Relaxed structures from a DFT study of CH2CHC(O)CHCCC adsorbed on Ir(211)

They can include metastable forms and reference structures, such as a clean host or a free molecule. Learned potentials proposed many of the starting structures, and made any amorphous part.

A slab (C7H4Ir72O), relaxed in rev-vdW-DF2 with the first 36 atoms held:
84
Lattice="10.5678 0 0 -2.1136 10.3543 0 0 0 25" pbc="T T F"
Ir 9.511 0.863 6
Ir 7.397 2.589 6
Ir 5.284 4.314 6
Ir 3.17 6.04 6
Ir 1.057 7.766 6
Ir -1.057 9.492 6
Ir 3.523 0 6.788
Ir 1.409 1.726 6.788
Ir -0.705 3.451 6.788
Ir 7.75 5.177 6.788
Ir 5.636 6.903 6.788
Ir 3.523 8.629 6.788
Ir 5.988 0.863 7.575
Ir 3.875 2.589 7.575
Ir 1.761 4.314 7.575
Ir -0.352 6.04 7.575
Ir 8.102 7.766 7.575
Ir 5.988 9.492 7.575
Ir 0 0 8.363
Ir 8.454 1.726 8.363
Ir 6.341 3.451 8.363
Ir 4.227 5.177 8.363
Ir 2.114 6.903 8.363
Ir 0 8.629 8.363
Ir 2.466 0.863 9.151
Ir 0.352 2.589 9.151
Ir 8.806 4.314 9.151
Ir 6.693 6.04 9.151
Ir 4.579 7.766 9.151
Ir 2.466 9.492 9.151
Ir 7.045 0 9.938
Ir 4.932 1.726 9.938
Ir 2.818 3.451 9.938
Ir 0.705 5.177 9.938
Ir -1.409 6.903 9.938
Ir 7.045 8.629 9.938
Ir 9.498 0.849 10.705
Ir 7.385 2.571 10.711
Ir 5.27 4.296 10.724
Ir 3.155 6.02 10.711
Ir 1.043 7.753 10.695
Ir -1.077 9.482 10.707
Ir 1.407 1.7 11.499
Ir 9.852 3.432 11.457
Ir 7.736 5.152 11.453
Ir 5.624 6.884 11.451
Ir 3.493 8.619 11.473
Ir 1.384 10.336 11.478
Ir -0.34 6.033 12.242
Ir 5.997 9.503 12.248
Ir 5.972 0.863 12.268
Ir 3.862 2.598 12.304
Ir 1.77 4.314 12.323
Ir 8.104 7.755 12.261
Ir 10.55 0.001 13.11
Ir 6.355 3.461 13.148
Ir 4.229 5.171 13.126
Ir 2.171 6.889 13.055
Ir -0.007 8.613 13.086
Ir 8.46 1.739 13.153
Ir 0.31 2.568 13.765
Ir 8.788 4.293 13.771
Ir 6.644 6.017 13.762
Ir 4.591 7.754 13.776
Ir 2.423 0.859 13.882
Ir 2.536 9.505 13.93
Ir 5.057 1.756 14.525
Ir 6.989 8.553 14.503
Ir 4.974 10.277 14.5
Ir 2.745 3.476 14.614
Ir 0.677 5.211 14.583
Ir 9.044 6.862 14.564
C 0.622 8.306 15.021
C 0.34 6.975 15.323
C 1.083 9.593 15.373
C 2.57 0.328 16.051
C 3.312 1.545 16.425
H 1.583 0.174 16.503
O 4.615 1.519 16.511
C 3.284 4.043 16.623
C 2.592 2.789 16.665
H 4.372 4.056 16.72
H 1.545 2.718 16.969
H 2.768 4.932 16.986

A slab (C7H4Ir72O), relaxed in rev-vdW-DF2 with the first 36 atoms held:
84
Lattice="10.5678 0 0 -2.1136 10.3543 0 0 0 25" pbc="T T F"
Ir 9.511 0.863 6
Ir 7.397 2.589 6
Ir 5.284 4.314 6
Ir 3.17 6.04 6
Ir 1.057 7.766 6
Ir -1.057 9.492 6
Ir 3.523 0 6.788
Ir 1.409 1.726 6.788
Ir -0.705 3.451 6.788
Ir 7.75 5.177 6.788
Ir 5.636 6.903 6.788
Ir 3.523 8.629 6.788
Ir 5.988 0.863 7.575
Ir 3.875 2.589 7.575
Ir 1.761 4.314 7.575
Ir -0.352 6.04 7.575
Ir 8.102 7.766 7.575
Ir 5.988 9.492 7.575
Ir 0 0 8.363
Ir 8.454 1.726 8.363
Ir 6.341 3.451 8.363
Ir 4.227 5.177 8.363
Ir 2.114 6.903 8.363
Ir 0 8.629 8.363
Ir 2.466 0.863 9.151
Ir 0.352 2.589 9.151
Ir 8.806 4.314 9.151
Ir 6.693 6.04 9.151
Ir 4.579 7.766 9.151
Ir 2.466 9.492 9.151
Ir 7.045 0 9.938
Ir 4.932 1.726 9.938
Ir 2.818 3.451 9.938
Ir 0.705 5.177 9.938
Ir -1.409 6.903 9.938
Ir 7.045 8.629 9.938
Ir 9.499 0.847 10.723
Ir 7.382 2.571 10.722
Ir 5.272 4.295 10.704
Ir 3.176 6.018 10.694
Ir 1.033 7.757 10.69
Ir -1.074 9.477 10.71
Ir 1.397 1.713 11.455
Ir 9.844 3.436 11.455
Ir 7.724 5.152 11.476
Ir 5.612 6.894 11.494
Ir 3.511 8.599 11.461
Ir 1.394 10.314 11.506
Ir 1.771 4.304 12.241
Ir -0.365 6.028 12.225
Ir 6.009 0.857 12.287
Ir 3.911 2.581 12.279
Ir 8.095 7.774 12.253
Ir 5.971 9.495 12.284
Ir 2.127 6.893 13.006
Ir 0.012 0.005 13.139
Ir 8.482 1.75 13.115
Ir 6.339 3.449 13.149
Ir 4.225 5.153 13.091
Ir 0.021 8.671 13.248
Ir 2.432 0.91 13.782
Ir 0.334 2.613 13.787
Ir 8.8 4.317 13.796
Ir 6.646 6.007 13.785
Ir 2.482 9.546 13.853
Ir 4.518 7.708 13.978
Ir 2.765 3.413 14.502
Ir 0.765 5.151 14.545
Ir 7.022 8.502 14.494
Ir 4.868 1.767 14.575
Ir 9.076 6.868 14.558
Ir 5.052 10.348 14.586
C 0.367 7.411 14.869
C 1.707 6.99 15.089
C 2.876 7.879 15.332
C 2.541 9.11 16.013
C 3.461 10.208 16.388
C 7.859 0.751 16.494
O 5.025 1.06 16.496
H 1.547 9.184 16.474
H 7.493 1.774 16.605
H 8.919 0.602 16.706
C 4.85 10.006 16.7
H 5.185 9.013 17.005

A slab (C7H4Ir72O), relaxed in rev-vdW-DF2 with the first 36 atoms held:
84
Lattice="10.5678 0 0 -2.1136 10.3543 0 0 0 25" pbc="T T F"
Ir 9.511 0.863 6
Ir 7.397 2.589 6
Ir 5.284 4.314 6
Ir 3.17 6.04 6
Ir 1.057 7.766 6
Ir -1.057 9.492 6
Ir 3.523 0 6.788
Ir 1.409 1.726 6.788
Ir -0.705 3.451 6.788
Ir 7.75 5.177 6.788
Ir 5.636 6.903 6.788
Ir 3.523 8.629 6.788
Ir 5.988 0.863 7.575
Ir 3.875 2.589 7.575
Ir 1.761 4.314 7.575
Ir -0.352 6.04 7.575
Ir 8.102 7.766 7.575
Ir 5.988 9.492 7.575
Ir 0 0 8.363
Ir 8.454 1.726 8.363
Ir 6.341 3.451 8.363
Ir 4.227 5.177 8.363
Ir 2.114 6.903 8.363
Ir 0 8.629 8.363
Ir 2.466 0.863 9.151
Ir 0.352 2.589 9.151
Ir 8.806 4.314 9.151
Ir 6.693 6.04 9.151
Ir 4.579 7.766 9.151
Ir 2.466 9.492 9.151
Ir 7.045 0 9.938
Ir 4.932 1.726 9.938
Ir 2.818 3.451 9.938
Ir 0.705 5.177 9.938
Ir -1.409 6.903 9.938
Ir 7.045 8.629 9.938
Ir 9.497 0.84 10.715
Ir 7.389 2.578 10.703
Ir 5.265 4.296 10.711
Ir 3.158 6.021 10.717
Ir 1.045 7.751 10.73
Ir -1.069 9.474 10.716
Ir 1.394 1.706 11.442
Ir 5.62 6.883 11.443
Ir 9.847 3.433 11.454
Ir 7.729 5.153 11.46
Ir 3.502 8.605 11.46
Ir 1.392 10.329 11.457
Ir -0.355 6.033 12.244
Ir 6.011 0.876 12.28
Ir 3.894 2.583 12.277
Ir 1.755 4.331 12.27
Ir 8.119 7.763 12.268
Ir 5.977 9.512 12.29
Ir 8.464 1.732 13.118
Ir 4.202 5.178 13.123
Ir -2.095 10.333 13.13
Ir 6.334 3.445 13.15
Ir 2.127 6.925 13.259
Ir 0.012 8.64 13.253
Ir 2.426 0.898 13.767
Ir 0.318 2.526 13.759
Ir 8.765 4.259 13.761
Ir 6.632 5.99 13.761
Ir 4.622 7.72 13.772
Ir 2.515 9.558 13.772
Ir 2.727 3.402 14.499
Ir 7.017 8.514 14.495
Ir 4.88 1.77 14.55
Ir 0.666 5.032 14.575
Ir 9.027 6.831 14.572
Ir 4.989 10.319 14.585
C 1.101 7.805 14.955
C 0.233 6.759 15.367
C 1.916 8.818 15.548
C 7.747 0.842 16.426
O 4.873 1.184 16.521
H 7.424 1.885 16.471
C 5.398 0.009 16.721
H 8.802 0.676 16.651
C 2.351 9.201 16.764
C 4.7 10.16 16.779
H 5.042 9.191 17.148
H 2.105 8.697 17.704

A slab (C7H4Ir72O), relaxed in rev-vdW-DF2 with the first 36 atoms held:
84
Lattice="10.5678 0 0 -2.1136 10.3543 0 0 0 25" pbc="T T F"
Ir 9.511 0.863 6
Ir 7.397 2.589 6
Ir 5.284 4.314 6
Ir 3.17 6.04 6
Ir 1.057 7.766 6
Ir -1.057 9.492 6
Ir 3.523 0 6.788
Ir 1.409 1.726 6.788
Ir -0.705 3.451 6.788
Ir 7.75 5.177 6.788
Ir 5.636 6.903 6.788
Ir 3.523 8.629 6.788
Ir 5.988 0.863 7.575
Ir 3.875 2.589 7.575
Ir 1.761 4.314 7.575
Ir -0.352 6.04 7.575
Ir 8.102 7.766 7.575
Ir 5.988 9.492 7.575
Ir 0 0 8.363
Ir 8.454 1.726 8.363
Ir 6.341 3.451 8.363
Ir 4.227 5.177 8.363
Ir 2.114 6.903 8.363
Ir 0 8.629 8.363
Ir 2.466 0.863 9.151
Ir 0.352 2.589 9.151
Ir 8.806 4.314 9.151
Ir 6.693 6.04 9.151
Ir 4.579 7.766 9.151
Ir 2.466 9.492 9.151
Ir 7.045 0 9.938
Ir 4.932 1.726 9.938
Ir 2.818 3.451 9.938
Ir 0.705 5.177 9.938
Ir -1.409 6.903 9.938
Ir 7.045 8.629 9.938
Ir 9.497 0.846 10.714
Ir 7.388 2.577 10.711
Ir 5.267 4.292 10.715
Ir 3.154 6.017 10.719
Ir 1.051 7.741 10.713
Ir -1.073 9.472 10.716
Ir 1.396 1.706 11.457
Ir 9.852 3.436 11.458
Ir 7.73 5.153 11.473
Ir 5.625 6.879 11.451
Ir 3.502 8.603 11.467
Ir 1.391 10.326 11.453
Ir 5.995 0.865 12.259
Ir 3.913 2.579 12.303
Ir 1.764 4.319 12.275
Ir -0.356 6.049 12.252
Ir 8.107 7.777 12.301
Ir 5.996 9.495 12.254
Ir 8.472 1.752 13.117
Ir 4.222 5.175 13.125
Ir -0.036 8.669 13.06
Ir 8.444 10.346 13.14
Ir 6.335 3.454 13.156
Ir 2.143 6.923 13.243
Ir 2.461 0.886 13.78
Ir 0.334 2.535 13.767
Ir 8.791 4.287 13.777
Ir 6.68 6.027 13.784
Ir 4.637 7.711 13.758
Ir 2.459 9.533 13.809
Ir 2.743 3.396 14.518
Ir 4.93 10.313 14.493
Ir 4.896 1.698 14.624
Ir 0.684 5.059 14.581
Ir 9.149 6.885 14.579
Ir 6.953 8.569 14.617
C 1.591 7.57 15.138
C 0.375 6.909 15.319
C 2.418 8.599 15.627
O 5.347 1.028 16.489
C 4.009 10.246 16.47
C 7.561 0.01 16.58
C 3.258 8.961 16.628
C 6.386 9.209 16.621
H 7.957 1.001 16.825
H 5.949 8.285 17.032
H 7.338 9.456 17.109
H 3.435 8.331 17.507
